Relaxed structures from a DFT study of these cases:
- the reaction Al(Me2amd)2* + F* + H(Me2amd)(g) → Al(Me2amd)3* + HF(g) (Me2amd = N,N'-dimethylacetamidinate) at the added Al atom (originally bonded to 5 F) on α-AlF3(01-12) with one added AlF3 unit
- the reaction Al(Me2amd)3* → Al(Me2amd)3(g) (Me2amd = N,N'-dimethylacetamidinate) at the added Al atom (originally bonded to 5 F) on α-AlF3(01-12) with one added AlF3 unit
- the reaction Al* + 3 F* → AlF3(g) at the added Al atom (originally bonded to 5 F) on α-AlF3(01-12) with one added AlF3 unit
- the reaction Al* + 3 F* + 3 H(Me2amd)(g) → Al(Me2amd)3(g) + 3 HF(g) (Me2amd = N,N'-dimethylacetamidinate) at the added Al atom (originally bonded to 5 F) on α-AlF3(01-12) with one added AlF3 unit
- the etch reaction AlF3(s) + 3 H(Me2amd)(g) → Al(Me2amd)3(g) + 3 HF(g) (Me2amd = N,N'-dimethylacetamidinate) of bulk AlF3 (R-3c)
- the added Al atom (originally bonded to 5 F) carrying 2 Me2amd (the surface has 2 F fewer; Me2amd = N,N'-dimethylacetamidinate) on α-AlF3(01-12) with one added AlF3 unit
- the added Al atom (originally bonded to 5 F) carrying 3 Me2amd (the surface has 3 F fewer; Me2amd = N,N'-dimethylacetamidinate) on α-AlF3(01-12) with one added AlF3 unit

They can include metastable forms and reference structures, such as a clean host or a free molecule. Learned potentials proposed many of the starting structures, and made any amorphous part.

A slab (Al49C12F144H27N6), relaxed in r2SCAN+rVV10 with the first 56 atoms held:
238
Lattice="13.872 0 0 0.5614 13.8607 0 0 0 32.5" pbc="T T F"
F 6.68 0.451 6
F 13.616 0.451 6.001
F 3.353 3.916 6
F 10.285 3.914 6.001
F 6.958 7.379 6.001
F 13.898 7.383 6
F 3.633 10.847 6
F 10.57 10.849 6.001
F 1.965 0.369 7.363
F 8.901 0.369 7.363
F 3.991 1.794 7.396
F 10.927 1.794 7.397
F 5.574 3.834 7.363
F 12.509 3.834 7.362
F 0.663 5.26 7.395
F 7.6 5.259 7.396
F 2.246 7.3 7.363
F 9.181 7.299 7.362
F 4.272 8.725 7.396
F 11.207 8.725 7.395
F 5.854 10.765 7.363
F 12.791 10.765 7.363
F 0.944 12.19 7.396
F 7.88 12.19 7.396
Al 0.153 0.141 7.579
Al 7.089 0.141 7.579
Al 3.762 3.606 7.579
Al 10.697 3.606 7.58
Al 0.434 7.072 7.579
Al 7.37 7.071 7.579
Al 4.042 10.536 7.579
Al 10.978 10.537 7.579
Al 3.605 0.18 7.966
Al 10.541 0.18 7.967
Al 0.277 3.646 7.966
Al 7.214 3.645 7.967
Al 3.886 7.111 7.966
Al 10.822 7.111 7.965
Al 0.559 10.576 7.966
Al 7.494 10.576 7.966
F 6.93 1.913 8.076
F 13.866 1.913 8.076
F 2.002 3.298 8.083
F 8.938 3.297 8.086
F 3.603 5.378 8.076
F 10.539 5.378 8.075
F 5.611 6.763 8.085
F 12.546 6.763 8.082
F 7.211 8.843 8.075
F 14.147 8.843 8.077
F 2.283 10.227 8.084
F 9.219 10.228 8.083
F 3.883 12.308 8.076
F 10.819 12.308 8.077
F 5.891 13.693 8.084
F 12.827 13.693 8.084
F 11.07 3.338 9.416
F 0.816 6.808 9.409
F 7.746 6.808 9.423
F 4.425 10.257 9.416
F 11.354 10.273 9.428
F 8.054 13.722 9.405
F 4.129 3.358 9.451
F 1.057 13.767 9.493
F 3.285 0.617 9.601
F 10.275 0.596 9.631
F 6.891 4.071 9.612
F 13.832 4.062 9.607
F 3.572 7.526 9.618
F 10.491 7.539 9.611
F 7.178 10.99 9.616
F 14.112 10.999 9.615
F 5.476 0.59 10.826
F 9.053 4.07 10.842
F 12.656 7.536 10.844
F 4.577 12.398 10.835
F 7.622 2.017 10.874
F 2.132 4.065 10.898
F 4.269 5.483 10.933
F 11.194 5.487 10.884
F 5.732 7.536 10.886
F 7.874 8.939 10.898
F 0.949 8.955 10.869
F 2.413 10.997 10.865
F 9.343 10.983 10.883
F 11.505 12.411 10.915
F 12.41 0.614 11.021
F 0.661 2.008 10.957
Al 7.224 0.272 11.104
Al 10.798 3.742 11.126
Al 0.541 7.216 11.114
Al 7.48 7.201 11.136
Al 4.158 10.675 11.127
Al 11.102 10.673 11.144
Al 3.878 3.736 11.206
Al 0.293 0.276 11.304
Al 3.757 0.27 11.303
Al 0.403 3.749 11.322
Al 7.348 3.748 11.346
Al 10.952 7.214 11.342
Al 0.699 10.682 11.349
Al 7.627 10.67 11.348
Al 10.697 0.283 11.389
Al 4.012 7.213 11.355
F 3.51 2.016 11.617
F 10.408 2.048 11.627
F 5.613 3.403 11.614
F 12.507 3.438 11.588
F 7.094 5.513 11.606
F 14.016 5.524 11.57
F 2.253 6.904 11.617
F 9.198 6.89 11.616
F 3.766 8.984 11.608
F 10.706 8.974 11.622
F 12.815 10.336 11.618
F 5.873 10.354 11.619
F 7.392 12.432 11.601
F 14.313 12.416 11.644
F 2.598 13.775 11.612
F 9.498 13.807 11.605
F 6.925 0.72 12.826
F 14.065 7.7 12.83
F 10.426 4.209 12.857
F 7.179 7.631 12.899
F 10.76 11.131 12.883
F 3.85 11.154 12.876
F 0.781 3.518 13.009
F 3.625 4.156 12.952
F 4.781 13.787 12.993
F 11.036 0.02 13.13
F 0.106 0.61 13.072
F 7.76 3.553 13.071
F 11.336 6.948 13.075
F 4.407 6.993 13.073
F 1.131 10.433 13.072
F 7.994 10.369 13.076
F 12.591 4.177 14.243
F 4.318 2.104 14.296
F 0.921 5.653 14.278
F 12.938 11.068 14.3
F 8.193 12.497 14.346
F 2.244 0.703 14.35
F 5.74 4.17 14.391
F 9.316 7.546 14.417
F 2.367 7.613 14.419
F 4.512 9.098 14.432
Al 7.347 0.367 14.454
F 9.074 0.597 14.516
F 11.172 2.167 14.508
Al 10.877 3.895 14.487
Al 0.624 7.359 14.462
Al 7.571 7.353 14.55
F 11.487 9.078 14.466
Al 4.231 10.831 14.526
Al 11.212 10.822 14.52
F 5.992 11.023 14.465
F 1.259 12.525 14.649
Al 3.942 0.399 14.74
Al 3.983 3.854 14.698
F 7.83 5.605 14.676
Al 0.488 3.929 14.771
F 7.169 2.037 14.943
Al 7.404 3.82 14.945
Al 4.117 7.346 14.9
Al 11.092 7.323 14.911
Al 0.797 10.798 14.898
Al 7.777 10.788 14.9
F 5.723 0.019 15.002
Al 10.875 0.389 14.972
Al 0.541 0.457 14.979
F 0.136 2.206 15.018
F 2.245 3.593 14.994
F 0.482 8.99 15.032
F 9.249 3.576 15.124
F 10.759 5.522 15.147
F 3.794 5.595 15.072
F 12.885 7.014 15.094
F 5.933 7.069 15.115
F 9.576 10.481 15.095
F 4.143 12.494 15.132
F 12.62 0.115 15.186
F 7.474 8.995 15.175
F 2.624 10.505 15.169
F 11.097 12.436 15.198
F 13.95 4.461 16.317
F 3.91 0.818 16.442
F 4.287 3.488 16.409
F 3.867 7.746 16.509
F 10.77 7.694 16.508
F 14.164 10.917 16.489
F 7.518 11.257 16.485
F 10.522 0.783 16.573
N 1.131 0.502 16.807
N 7.14 3.928 16.833
H 8.735 5.351 17.188
H 7.076 5.993 17.175
H 1.894 12.336 17.331
H 7.577 0.179 17.388
N 6.253 1.853 17.441
C 7.694 5.138 17.463
C 1.096 1.651 17.576
Al 4.178 2.161 17.643
C 7.18 2.785 17.575
H 14.144 12.934 17.63
H 6.429 13.658 17.615
N 2.116 2.463 17.705
C 1.33 13.208 17.657
C 6.647 0.509 17.875
H 13.228 2.835 17.854
H 8.983 1.759 18.041
H 2.583 4.461 18.134
H 12.971 1.122 18.181
C 13.673 1.942 18.3
H 0.871 4.108 18.25
C 1.858 3.71 18.447
C 8.36 2.547 18.48
H 7.638 5.083 18.55
H 8.987 3.427 18.582
H 1.61 13.396 18.696
H 4.911 5.225 18.895
H 6.823 0.431 18.953
H 4.15 12.97 19.004
N 4.551 3.222 19.246
N 4.135 1.084 19.263
H 13.819 2.153 19.362
H 8.054 2.202 19.47
H 1.98 3.552 19.522
C 4.807 4.548 19.743
C 4.506 13.624 19.799
C 4.417 2.147 20.01
H 5.435 13.189 20.192
H 5.732 4.607 20.329
H 3.99 4.931 20.368
H 3.762 13.6 20.603
C 4.542 2.113 21.497
H 5.138 1.255 21.812
H 3.553 1.999 21.948
H 4.991 3.025 21.884

A slab (Al49C12F144H27N6), relaxed in r2SCAN+rVV10 with the first 56 atoms held:
238
Lattice="13.872 0 0 0.5614 13.8607 0 0 0 32.5" pbc="T T F"
F 6.68 0.451 6
F 13.616 0.451 6.001
F 3.353 3.916 6
F 10.285 3.914 6.001
F 6.958 7.379 6.001
F 13.898 7.383 6
F 3.633 10.847 6
F 10.57 10.849 6.001
F 1.965 0.369 7.363
F 8.901 0.369 7.363
F 3.991 1.794 7.396
F 10.927 1.794 7.397
F 5.574 3.834 7.363
F 12.509 3.834 7.362
F 0.663 5.26 7.395
F 7.6 5.259 7.396
F 2.246 7.3 7.363
F 9.181 7.299 7.362
F 4.272 8.725 7.396
F 11.207 8.725 7.395
F 5.854 10.765 7.363
F 12.791 10.765 7.363
F 0.944 12.19 7.396
F 7.88 12.19 7.396
Al 0.153 0.141 7.579
Al 7.089 0.141 7.579
Al 3.762 3.606 7.579
Al 10.697 3.606 7.58
Al 0.434 7.072 7.579
Al 7.37 7.071 7.579
Al 4.042 10.536 7.579
Al 10.978 10.537 7.579
Al 3.605 0.18 7.966
Al 10.541 0.18 7.967
Al 0.277 3.646 7.966
Al 7.214 3.645 7.967
Al 3.886 7.111 7.966
Al 10.822 7.111 7.965
Al 0.559 10.576 7.966
Al 7.494 10.576 7.966
F 6.93 1.913 8.076
F 13.866 1.913 8.076
F 2.002 3.298 8.083
F 8.938 3.297 8.086
F 3.603 5.378 8.076
F 10.539 5.378 8.075
F 5.611 6.763 8.085
F 12.546 6.763 8.082
F 7.211 8.843 8.075
F 14.147 8.843 8.077
F 2.283 10.227 8.084
F 9.219 10.228 8.083
F 3.883 12.308 8.076
F 10.819 12.308 8.077
F 5.891 13.693 8.084
F 12.827 13.693 8.084
F 11.081 3.34 9.415
F 0.809 6.806 9.416
F 7.754 6.801 9.417
F 4.435 10.26 9.404
F 11.351 10.27 9.425
F 8.041 13.724 9.409
F 4.124 3.364 9.458
F 1.064 13.767 9.483
F 3.301 0.585 9.619
F 10.259 0.61 9.621
F 6.893 4.08 9.609
F 13.854 4.054 9.621
F 3.558 7.51 9.613
F 10.492 7.545 9.61
F 7.18 11.001 9.614
F 14.106 10.995 9.615
F 5.469 0.594 10.848
F 9.061 4.074 10.843
F 5.732 7.519 10.85
F 2.407 10.988 10.846
F 7.618 2.018 10.864
F 2.139 4.079 10.94
F 11.2 5.494 10.87
F 12.657 7.542 10.857
F 0.941 8.947 10.869
F 7.879 8.945 10.878
F 9.342 10.991 10.89
F 4.589 12.4 10.882
F 11.49 12.416 10.889
F 12.406 0.608 10.998
F 0.67 2.016 10.967
F 4.267 5.466 10.964
Al 7.209 0.278 11.111
Al 10.811 3.749 11.122
Al 0.539 7.214 11.127
Al 7.479 7.205 11.123
Al 4.158 10.669 11.103
Al 11.101 10.678 11.139
Al 3.881 3.722 11.222
Al 0.296 0.274 11.27
Al 7.353 3.747 11.332
Al 4.011 7.206 11.335
Al 10.95 7.22 11.339
Al 7.626 10.675 11.342
Al 3.76 0.271 11.367
Al 10.682 0.29 11.361
Al 0.415 3.753 11.36
Al 0.697 10.676 11.353
F 3.49 2.02 11.607
F 10.412 2.058 11.613
F 5.621 3.398 11.612
F 12.518 3.442 11.608
F 7.103 5.512 11.614
F 14.012 5.527 11.591
F 2.254 6.9 11.618
F 9.196 6.896 11.614
F 3.77 8.971 11.573
F 10.701 8.979 11.619
F 5.877 10.341 11.608
F 12.809 10.345 11.617
F 7.385 12.436 11.613
F 14.317 12.416 11.638
F 2.591 13.77 11.627
F 9.479 13.819 11.593
F 6.892 0.747 12.845
F 10.463 4.232 12.849
F 3.835 11.101 12.825
F 7.159 7.676 12.867
F 14.069 7.689 12.857
F 10.788 11.14 12.882
F 0.101 0.656 13.027
F 3.646 4.047 13.006
F 4.429 6.988 13.038
F 10.985 0.012 13.085
F 4.201 0.071 13.082
F 7.774 3.502 13.051
F 0.797 3.558 13.066
F 11.335 6.947 13.068
F 1.081 10.365 13.07
F 7.996 10.385 13.075
F 12.623 4.192 14.34
F 11.173 2.172 14.444
F 5.761 4.149 14.367
F 0.93 5.668 14.429
F 9.308 7.571 14.393
F 2.371 7.664 14.364
F 4.582 9.07 14.353
F 11.467 9.083 14.436
F 1.246 12.485 14.394
F 8.159 12.525 14.371
Al 7.303 0.403 14.471
F 9.029 0.642 14.451
F 2.216 0.724 14.527
Al 10.909 3.903 14.477
F 7.849 5.616 14.484
Al 0.629 7.386 14.498
Al 7.566 7.367 14.507
Al 4.247 10.783 14.455
Al 11.2 10.829 14.527
F 5.999 11.028 14.478
F 12.933 11.045 14.47
F 4.3 2.085 14.712
Al 4.004 3.879 14.767
Al 4.121 7.36 14.839
Al 0.432 0.388 14.85
Al 10.813 0.402 14.915
Al 0.516 3.893 14.874
Al 7.449 3.867 14.877
Al 11.082 7.339 14.894
Al 0.851 10.821 14.919
Al 7.78 10.794 14.895
F 4.077 12.449 14.919
F 12.53 0.066 15.036
Al 3.885 0.36 15.015
F 7.161 2.077 15.037
F 0.132 2.167 15.031
F 3.755 5.635 14.986
F 5.723 0.043 15.132
F 2.283 3.591 15.119
F 9.274 3.58 15.08
F 10.753 5.538 15.13
F 5.942 7.036 15.089
F 12.87 7.048 15.104
F 0.493 9.007 15.134
F 2.665 10.436 15.108
F 9.564 10.472 15.091
F 7.455 8.997 15.161
F 11.015 12.456 15.161
F 3.88 7.783 16.447
F 0.74 0.176 16.493
F 10.449 0.823 16.508
F 4.497 3.866 16.477
F 14.025 4.352 16.452
F 10.73 7.713 16.488
F 0.602 11.116 16.542
F 7.538 11.24 16.495
N 7.349 4.223 16.773
H 8.969 5.664 16.837
H 5.594 12.25 16.906
N 3.792 0.096 16.958
H 7.307 6.303 16.979
C 7.971 5.472 17.241
H 3.886 11.881 17.273
C 4.7 12.598 17.42
H 7.7 0.492 17.648
C 7.492 3.161 17.593
N 6.523 2.256 17.653
C 2.967 0.757 17.786
N 3.03 2.08 17.769
H 9.279 2.087 17.952
H 0.979 2.513 18.042
Al 4.735 2.907 17.978
H 4.498 6.187 18.026
H 6.009 0.288 18.109
H 2.05 3.896 18.084
C 6.869 0.943 18.201
H 9.426 3.805 18.297
H 8.039 5.493 18.328
C 1.953 2.856 18.39
C 8.755 2.954 18.373
H 2.363 12.914 18.404
H 4.935 12.602 18.487
C 2.105 0.03 18.769
H 1.208 0.602 18.979
N 4.745 4.428 19.1
C 4.605 5.864 19.059
H 7.163 0.988 19.253
H 8.559 2.734 19.424
H 1.989 2.808 19.486
H 5.477 6.379 19.481
H 3.717 6.21 19.601
H 3.22 13.775 19.708
N 4.866 2.424 19.96
C 4.787 3.715 20.228
H 4.97 0.431 20.51
C 4.864 1.408 20.981
H 3.933 1.392 21.561
C 4.715 4.324 21.588
H 5.302 5.241 21.629
H 5.696 1.516 21.688
H 3.68 4.596 21.81
H 5.06 3.637 22.358

A slab (Al49C12F144H27N6), relaxed in r2SCAN+rVV10 with the first 56 atoms held:
238
Lattice="13.872 0 0 0.5614 13.8607 0 0 0 32.5" pbc="T T F"
F 6.68 0.451 6
F 13.616 0.451 6.001
F 3.353 3.916 6
F 10.285 3.914 6.001
F 6.958 7.379 6.001
F 13.898 7.383 6
F 3.633 10.847 6
F 10.57 10.849 6.001
F 1.965 0.369 7.363
F 8.901 0.369 7.363
F 3.991 1.794 7.396
F 10.927 1.794 7.397
F 5.574 3.834 7.363
F 12.509 3.834 7.362
F 0.663 5.26 7.395
F 7.6 5.259 7.396
F 2.246 7.3 7.363
F 9.181 7.299 7.362
F 4.272 8.725 7.396
F 11.207 8.725 7.395
F 5.854 10.765 7.363
F 12.791 10.765 7.363
F 0.944 12.19 7.396
F 7.88 12.19 7.396
Al 0.153 0.141 7.579
Al 7.089 0.141 7.579
Al 3.762 3.606 7.579
Al 10.697 3.606 7.58
Al 0.434 7.072 7.579
Al 7.37 7.071 7.579
Al 4.042 10.536 7.579
Al 10.978 10.537 7.579
Al 3.605 0.18 7.966
Al 10.541 0.18 7.967
Al 0.277 3.646 7.966
Al 7.214 3.645 7.967
Al 3.886 7.111 7.966
Al 10.822 7.111 7.965
Al 0.559 10.576 7.966
Al 7.494 10.576 7.966
F 6.93 1.913 8.076
F 13.866 1.913 8.076
F 2.002 3.298 8.083
F 8.938 3.297 8.086
F 3.603 5.378 8.076
F 10.539 5.378 8.075
F 5.611 6.763 8.085
F 12.546 6.763 8.082
F 7.211 8.843 8.075
F 14.147 8.843 8.077
F 2.283 10.227 8.084
F 9.219 10.228 8.083
F 3.883 12.308 8.076
F 10.819 12.308 8.077
F 5.891 13.693 8.084
F 12.827 13.693 8.084
F 11.08 3.332 9.411
F 7.757 6.804 9.412
F 4.431 10.267 9.412
F 11.352 10.277 9.428
F 1.094 13.725 9.415
F 8.038 13.725 9.414
F 4.128 3.348 9.454
F 0.781 6.836 9.476
F 3.287 0.6 9.615
F 10.224 0.602 9.617
F 6.892 4.076 9.609
F 13.846 4.07 9.612
F 3.582 7.523 9.616
F 10.53 7.545 9.617
F 7.178 11.007 9.613
F 14.107 10.984 9.617
F 9.067 4.064 10.838
F 5.458 0.587 10.867
F 12.389 0.599 10.888
F 0.666 2.005 10.851
F 7.614 2.013 10.868
F 2.142 4.056 10.925
F 4.295 5.466 10.925
F 11.211 5.486 10.876
F 5.745 7.534 10.854
F 0.944 8.947 10.949
F 7.884 8.955 10.872
F 2.407 10.997 10.853
F 9.342 11.003 10.883
F 4.561 12.41 10.869
F 11.484 12.419 10.898
F 12.675 7.543 10.965
Al 0.277 0.275 11.123
Al 7.209 0.277 11.115
Al 10.817 3.748 11.118
Al 7.487 7.21 11.121
Al 4.154 10.667 11.118
Al 11.095 10.674 11.143
Al 3.889 3.737 11.21
Al 3.744 0.274 11.347
Al 0.418 3.742 11.341
Al 7.356 3.752 11.331
Al 0.558 7.204 11.268
Al 7.628 10.677 11.342
Al 10.677 0.288 11.351
Al 4.028 7.202 11.352
Al 10.962 7.217 11.358
Al 0.694 10.672 11.351
F 3.502 2.02 11.63
F 10.421 2.046 11.613
F 5.623 3.395 11.614
F 12.523 3.407 11.588
F 7.107 5.514 11.608
F 14.023 5.483 11.626
F 2.294 6.864 11.615
F 9.201 6.891 11.591
F 3.779 8.979 11.599
F 10.694 8.986 11.624
F 5.876 10.361 11.614
F 12.805 10.371 11.629
F 7.386 12.441 11.612
F 14.314 12.444 11.593
F 2.553 13.809 11.619
F 9.483 13.824 11.625
F 6.884 0.738 12.849
F 10.475 4.203 12.849
F 3.841 11.162 12.846
F 13.858 0.735 12.865
F 7.194 7.686 12.861
F 10.772 11.152 12.887
F 0.79 3.394 13.034
F 7.79 3.505 13.04
F 3.633 4.125 12.972
F 4.48 6.957 13.043
F 0.317 7.61 13.005
F 11.055 0.027 13.09
F 11.284 6.937 13.08
F 8.014 10.404 13.073
F 1.099 10.463 13.064
F 4.683 13.846 13.083
F 12.636 4.115 14.312
F 5.773 4.158 14.332
F 0.929 5.548 14.295
F 2.464 7.675 14.309
F 4.607 9.102 14.345
F 4.255 2.07 14.414
F 9.317 7.581 14.422
F 6.01 11.08 14.422
F 12.928 11.097 14.445
F 8.17 12.549 14.377
F 1.248 12.562 14.365
Al 0.369 0.417 14.51
Al 7.32 0.418 14.473
F 9.055 0.652 14.48
F 11.202 2.144 14.464
Al 10.917 3.892 14.481
F 7.879 5.613 14.479
Al 7.585 7.375 14.506
F 11.455 9.1 14.463
Al 4.265 10.803 14.471
Al 11.196 10.827 14.526
F 2.137 0.654 14.611
Al 4.018 3.874 14.712
Al 0.54 3.9 14.829
Al 0.746 7.295 14.831
Al 3.92 0.398 14.927
Al 10.83 0.399 14.923
Al 7.456 3.877 14.867
Al 11.109 7.325 14.915
Al 4.127 7.362 14.865
Al 0.84 10.794 14.889
Al 7.769 10.809 14.894
F 7.155 2.087 14.993
F 5.719 0.076 15.129
F 12.619 0.07 15.116
F 0.192 2.059 15.065
F 2.3 3.53 15.081
F 9.283 3.541 15.068
F 10.755 5.504 15.144
F 3.82 5.6 15.084
F 5.973 7.03 15.06
F 12.832 7.014 15.058
F 7.456 9.022 15.149
F 0.471 9.086 15.082
F 2.665 10.502 15.1
F 9.558 10.521 15.119
F 4.133 12.468 15.089
F 11.047 12.475 15.157
F 4.517 3.51 16.374
F 13.995 4.142 16.435
F 1.174 6.97 16.416
F 10.545 0.798 16.535
F 10.716 7.689 16.504
F 4.045 7.839 16.468
F 0.639 11.344 16.467
F 7.467 11.288 16.478
N 7.33 4.19 16.758
H 1.92 13.364 16.833
N 3.819 0.657 16.898
H 8.849 5.736 16.876
H 7.141 6.263 16.965
H 0.483 1.031 17.226
C 7.85 5.48 17.246
H 5.562 12.761 17.187
C 2.608 1.177 17.439
C 1.333 0.391 17.469
H 3.843 12.508 17.487
H 8.064 0.515 17.592
N 6.684 2.132 17.603
C 7.551 3.134 17.571
C 4.664 13.221 17.595
Al 4.761 2.499 17.856
H 9.403 2.207 18.019
N 2.783 2.324 17.971
H 4.594 5.811 17.958
H 6.411 0.106 18.055
C 7.182 0.864 18.143
H 1.752 4.116 18.157
H 9.421 3.947 18.286
H 7.885 5.5 18.335
C 8.813 3.053 18.383
H 1.146 0.015 18.479
H 0.778 2.705 18.563
C 1.778 3.13 18.622
H 4.812 13.401 18.66
N 4.879 4.041 19.009
C 4.675 5.472 18.991
H 7.465 0.93 19.197
H 8.605 2.869 19.44
H 3.751 5.77 19.497
H 5.505 6.019 19.454
H 2.069 3.246 19.669
N 4.911 1.999 19.805
C 4.912 3.3 20.104
H 5.162 0.017 20.394
C 5.047 1.003 20.84
H 4.175 0.962 21.505
H 5.931 1.167 21.468
C 4.917 3.838 21.498
H 5.138 4.903 21.507
H 3.939 3.687 21.962
H 5.647 3.314 22.116
